Relaxed structures: Fm-3m ThO2(111) on Fm-3m SrF2(111)

1 cell of ThO2(111) on 1 of SrF2(111), with [01-1] along [10-1]; the film is strained by +3.3% and +3.3% in the plane and −3.8% along its normal. The learned potential PET-MAD placed the film on the substrate, for up to three pairs of terminations. DFT then relaxed up to 6 Å on each side of the interface, with the rest of the substrate held and the rest of the film rigid, and the same atoms of each slab alone.

The interface (12 F, 12 O, 6 Sr and 6 Th atoms), relaxed in r2SCAN+rVV10:
36
Lattice="4.0827 0 0 -2.0414 3.5358 0 0 0 50.4" pbc="T T F"
F 0.004 0.002 6.754
Sr 2.043 1.178 7.569
F 0.004 2.357 8.408
F 2.043 1.18 10.046
Sr -0.002 2.357 10.886
F 0 0 11.722
F 0 2.357 13.389
Sr 0 0 14.222
F 2.041 1.179 15.056
F 0 0 16.723
Sr 2.041 1.179 17.556
F 0 2.357 18.389
F 2.041 1.179 20.056
Sr 0 2.357 20.886
F 0 0 21.711
F 0.001 2.357 23.395
Sr 0.002 0 24.22
F 2.043 1.179 25.021
O -2.04 3.535 26.759
Th 2.046 1.179 27.498
O 0.002 2.357 28.271
O 2.044 1.179 29.832
Th 0.003 2.357 30.607
O 0.003 0 31.361
O 0.003 2.357 32.986
Th 0.003 0 33.727
O 2.045 1.179 34.471
O 0.003 0 36.09
Th 2.045 1.178 36.831
O 0.004 2.357 37.575
O 2.045 1.179 39.194
Th 0.001 2.355 39.952
O 0.004 0 40.724
O -0.001 2.357 42.229
Th 2.043 3.532 43.02
O 2.04 1.176 43.658

The strained slab of Fm-3m ThO2(111) alone (12 O and 6 Th atoms), relaxed in r2SCAN+rVV10:
18
Lattice="4.0827 0 0 -2.0414 3.5358 0 0 0 30.24" pbc="T T F"
O -2.034 3.534 6.676
Th 2.049 1.175 7.354
O 0.007 2.355 8.138
O 2.049 1.175 9.655
Th 0.008 2.354 10.444
O -2.034 3.533 11.201
O 0.008 2.354 12.828
Th -2.033 3.532 13.568
O 2.05 1.176 14.313
O -2.033 3.533 15.932
Th 2.05 1.175 16.672
O 0.009 2.354 17.417
O 2.05 1.175 19.036
Th 0.006 2.352 19.794
O -2.032 3.533 20.566
O 0.004 2.354 22.07
Th -2.035 3.529 22.862
O 2.045 1.173 23.5
